Relaxed crystal structures

CdMn3Te4 (P-43m), relaxed in r2SCAN+rVV10:
{"group": "P-43m", "cell": {"a": 6.336}, "sites": [["Mn", "3c", 0, 0.5, 0.5], ["Cd", "1a", 0, 0, 0], ["Te", "4e", 0.2567, 0.2567, 0.2567]]}

CdMn2FeTe4 (I-42m), relaxed in r2SCAN+rVV10:
{"group": "I-42m", "cell": {"a": 6.308, "c": 12.441}, "sites": [["Cd", "2a", 0, 0, 0], ["Fe", "2b", 0, 0, 0.5], ["Mn", "4d", 0, 0.5, 0.25], ["Te", "8i", 0.2633, 0.2633, 0.126]]}

CdZnMn2Te4 (I-42m), relaxed in r2SCAN+rVV10:
{"group": "I-42m", "cell": {"a": 6.289, "c": 12.525}, "sites": [["Cd", "2a", 0, 0, 0], ["Zn", "2b", 0, 0, 0.5], ["Mn", "4d", 0, 0.5, 0.25], ["Te", "8i", 0.2625, 0.2625, 0.1263]]}

Mg2CdZnTe4 (P-42m), relaxed in r2SCAN+rVV10:
{"group": "P-42m", "cell": {"a": 6.375, "c": 6.359}, "sites": [["Cd", "1a", 0, 0, 0], ["Zn", "1d", 0.5, 0.5, 0], ["Mg", "2f", 0.5, 0, 0.5], ["Te", "4n", 0.2608, 0.2608, 0.2447]]}

CdZnMn2Te4 (P-42m), relaxed in r2SCAN+rVV10:
{"group": "P-42m", "cell": {"a": 6.286, "c": 6.275}, "sites": [["Cd", "1a", 0, 0, 0], ["Zn", "1d", 0.5, 0.5, 0], ["Mn", "2f", 0.5, 0, 0.5], ["Te", "4n", 0.2609, 0.2609, 0.2524]]}

CdMnTe2 (P-4m2), relaxed in r2SCAN+rVV10:
{"group": "P-4m2", "cell": {"a": 4.524, "c": 6.378}, "sites": [["Cd", "1a", 0, 0, 0], ["Mn", "1c", 0.5, 0.5, 0.5], ["Te", "2g", 0, 0.5, 0.2636]]}

Ca4Cd2As2Te3 (P-3m1), relaxed in r2SCAN+rVV10:
{"group": "P-3m1", "cell": {"a": 4.434, "c": 18.185}, "sites": [["Te", "1a", 0, 0, 0], ["Ca", "2d", "1/3", "2/3", 0.1017], ["Te", "2d", "1/3", "2/3", 0.7967], ["Ca", "2c", 0, 0, 0.305], ["As", "2d", "1/3", "2/3", 0.3971], ["Cd", "2d", "1/3", "2/3", 0.5524]]}

Ca8MgCd3As4Te6 (Pm), relaxed in r2SCAN+rVV10:
{"group": "Pm", "cell": {"a": 7.665, "b": 4.429, "c": 18.19, "beta": 89.97}, "sites": [["Te", "1a", 0, 0, 0], ["Te", "1b", 0.4993, 0.5, 0.0003], ["Ca", "1a", 0.3329, 0, 0.1021], ["Ca", "1b", 0.8331, 0.5, 0.1016], ["Te", "1a", 0.6677, 0, 0.2036], ["Te", "1b", 0.165, 0.5, 0.2039], ["Ca", "1a", 0.0012, 0, 0.3071], ["Ca", "1b", 0.4984, 0.5, 0.304], ["As", "1a", 0.3394, 0, 0.3985], ["As", "1b", 0.8271, 0.5, 0.3998], ["Mg", "1a", 0.6671, 0, 0.4497], ["Cd", "1b", 0.1659, 0.5, 0.4468], ["Cd", "1a", 0.3313, 0, 0.5522], ["Cd", "1b", 0.8344, 0.5, 0.5525], ["As", "1a", 0.6661, 0, 0.6001], ["As", "1b", 0.1663, 0.5, 0.6031], ["Ca", "1a", 0.9986, 0, 0.6947], ["Ca", "1b", 0.5007, 0.5, 0.6945], ["Te", "1a", 0.3331, 0, 0.7963], ["Te", "1b", 0.8327, 0.5, 0.7968], ["Ca", "1a", 0.666, 0, 0.8983], ["Ca", "1b", 0.1666, 0.5, 0.898]]}

Ca8MgCd3As4Te6 (P-3m1), relaxed in r2SCAN+rVV10:
{"group": "P-3m1", "cell": {"a": 8.854, "c": 18.185}, "sites": [["Te", "1a", 0, 0, 0], ["Te", "3e", 0.5, 0, 0], ["Ca", "2d", "1/3", "2/3", 0.898], ["Ca", "6i", 0.8332, 0.1668, 0.8982], ["Te", "2d", "1/3", "2/3", 0.2036], ["Te", "6i", 0.8339, 0.1661, 0.2036], ["Ca", "2c", 0, 0, 0.3076], ["Ca", "6i", 0.5012, 0.4988, 0.3048], ["As", "2d", "1/3", "2/3", 0.6001], ["As", "6i", 0.8303, 0.1697, 0.6016], ["Mg", "2d", "1/3", "2/3", 0.4502], ["Cd", "6i", 0.8344, 0.1656, 0.4471]]}

Ca8MgCd3As4Te6 (P3m1), relaxed in r2SCAN+rVV10:
{"group": "P3m1", "cell": {"a": 4.43, "c": 36.332}, "sites": [["Ca", "1a", 0, 0, 0], ["As", "1b", "1/3", "2/3", 0.0472], ["Mg", "1c", "2/3", "1/3", 0.0712], ["Cd", "1b", "1/3", "2/3", 0.123], ["As", "1c", "2/3", "1/3", 0.147], ["Ca", "1a", 0, 0, 0.1938], ["Te", "1b", "1/3", "2/3", 0.2448], ["Ca", "1c", "2/3", "1/3", 0.2956], ["Te", "1a", 0, 0, 0.3466], ["Ca", "1b", "1/3", "2/3", 0.3975], ["Te", "1c", "2/3", "1/3", 0.4485], ["Ca", "1a", 0, 0, 0.4993], ["Te", "1b", "1/3", "2/3", 0.5503], ["Ca", "1c", "2/3", "1/3", 0.6012], ["Te", "1a", 0, 0, 0.6522], ["Ca", "1b", "1/3", "2/3", 0.703], ["Te", "1c", "2/3", "1/3", 0.754], ["Ca", "1a", 0, 0, 0.8049], ["As", "1b", "1/3", "2/3", 0.8509], ["Cd", "1c", "2/3", "1/3", 0.8763], ["Cd", "1b", "1/3", "2/3", 0.9287], ["As", "1c", "2/3", "1/3", 0.9541]]}
